Relaxed structures: Fm-3m KCl(100) on F-43m YNiSb(110)

3 cells of KCl(100) on 2 of YNiSb(110), with [011] along [1-10]; the film is strained by +1.1% and −4.6% in the plane and +0.6% along its normal. The learned potential PET-MAD placed the film on the substrate, for up to three pairs of terminations. DFT then relaxed up to 6 Å on each side of the interface, with the rest of the substrate held and the rest of the film rigid, and the same atoms of each slab alone.

The interface (18 Cl, 18 K, 20 Ni, 20 Sb and 20 Y atoms), relaxed in r2SCAN+rVV10:
96
Lattice="4.4633 0 0 0 12.624 0 0 0 53.76" pbc="T T F"
Sb 2.232 0.065 7.316
Sb 2.232 6.377 7.316
Y 2.229 3.201 7.377
Y 2.229 9.513 7.377
Ni 4.46 1.512 7.567
Ni 4.46 7.824 7.567
Sb 4.461 3.168 9.602
Ni 2.231 4.711 9.619
Y 0.001 6.306 9.625
Sb 4.461 9.48 9.602
Ni 2.231 11.023 9.619
Y 0.001 12.618 9.625
Sb 2.232 0 11.852
Ni 0 1.578 11.852
Y 2.232 3.156 11.852
Sb 2.232 6.312 11.852
Ni 0 7.89 11.852
Y 2.232 9.468 11.852
Y 0 0 14.083
Sb 0 3.156 14.083
Ni 2.232 4.734 14.083
Y 0 6.312 14.083
Sb 0 9.468 14.083
Ni 2.232 11.046 14.083
Sb 2.232 0 16.315
Ni 0 1.578 16.315
Y 2.232 3.156 16.315
Sb 2.232 6.312 16.315
Ni 0 7.89 16.315
Y 2.232 9.468 16.315
Y 0 0 18.547
Sb 0 3.156 18.547
Ni 2.232 4.734 18.547
Y 0 6.312 18.547
Sb 0 9.468 18.547
Ni 2.232 11.046 18.547
Sb 2.232 0 20.778
Ni 0 1.578 20.778
Y 2.232 3.156 20.778
Sb 2.232 6.312 20.778
Ni 0 7.89 20.778
Y 2.232 9.468 20.778
Sb 0 3.147 22.978
Ni 2.231 4.751 22.977
Y 0 6.308 23.024
Sb 0 9.461 23.015
Ni 2.231 11.046 23.006
Y 0 12.606 23.024
Ni 4.462 1.511 25.233
Y 2.231 3.145 25.169
Ni 4.463 7.846 25.245
Sb 2.231 0.026 25.296
Sb 2.231 6.365 25.271
Y 2.231 9.482 25.258
Ni 2.23 4.701 27.194
Ni 2.23 11.028 27.316
Sb 4.462 3.215 27.358
Sb 4.463 9.507 27.549
Y 4.461 0.059 27.585
Y 4.461 6.287 27.553
K 2.225 3.191 30.228
Cl 4.453 0.765 30.327
Cl 4.453 5.665 30.309
K 2.22 7.739 30.656
K 2.22 11.376 30.766
Cl 4.451 9.551 31.281
Cl 2.212 3.228 33.51
K 4.444 5.358 33.724
K 4.444 1.112 33.757
Cl 2.212 7.397 33.906
Cl 2.212 11.694 33.934
K 4.442 9.538 34.116
Cl 4.443 1.127 37.03
K 2.211 3.231 37.03
Cl 4.443 5.335 37.03
K 2.211 7.439 37.03
Cl 4.443 9.543 37.03
K 2.211 11.647 37.03
K 4.443 1.127 40.168
Cl 2.211 3.231 40.168
K 4.443 5.335 40.168
Cl 2.211 7.439 40.168
K 4.443 9.543 40.168
Cl 2.211 11.647 40.168
Cl 4.448 1.131 43.301
K 2.218 3.235 43.302
Cl 4.448 5.339 43.301
K 2.218 7.443 43.302
Cl 4.448 9.547 43.301
K 2.218 11.651 43.302
K 4.441 1.129 46.41
Cl 2.208 3.233 46.433
K 4.441 5.337 46.41
Cl 2.208 7.441 46.433
K 4.441 9.545 46.41
Cl 2.208 11.649 46.433

The strained slab of Fm-3m KCl(100) alone (18 Cl and 18 K atoms), relaxed in r2SCAN+rVV10:
36
Lattice="4.4633 0 0 0 12.624 0 0 0 28.8" pbc="T T F"
Cl 4.435 1.131 6.57
K 2.204 3.236 6.589
Cl 4.435 5.341 6.57
K 2.204 7.444 6.593
Cl 4.435 9.549 6.567
K 2.204 11.653 6.591
K 4.439 1.126 9.696
Cl 2.206 3.23 9.698
K 4.439 5.334 9.697
Cl 2.206 7.438 9.701
K 4.439 9.542 9.7
Cl 2.206 11.646 9.7
Cl 4.439 1.125 12.83
K 2.207 3.229 12.83
Cl 4.439 5.333 12.83
K 2.207 7.438 12.83
Cl 4.439 9.541 12.83
K 2.207 11.646 12.83
K 4.439 1.125 15.968
Cl 2.207 3.229 15.968
K 4.439 5.333 15.968
Cl 2.207 7.438 15.968
K 4.439 9.541 15.968
Cl 2.207 11.646 15.968
Cl 4.444 1.13 19.101
K 2.214 3.234 19.102
Cl 4.444 5.338 19.101
K 2.214 7.442 19.102
Cl 4.444 9.546 19.101
K 2.214 11.65 19.102
K 4.437 1.127 22.21
Cl 2.204 3.232 22.233
K 4.437 5.335 22.21
Cl 2.204 7.44 22.233
K 4.437 9.543 22.21
Cl 2.204 11.648 22.233
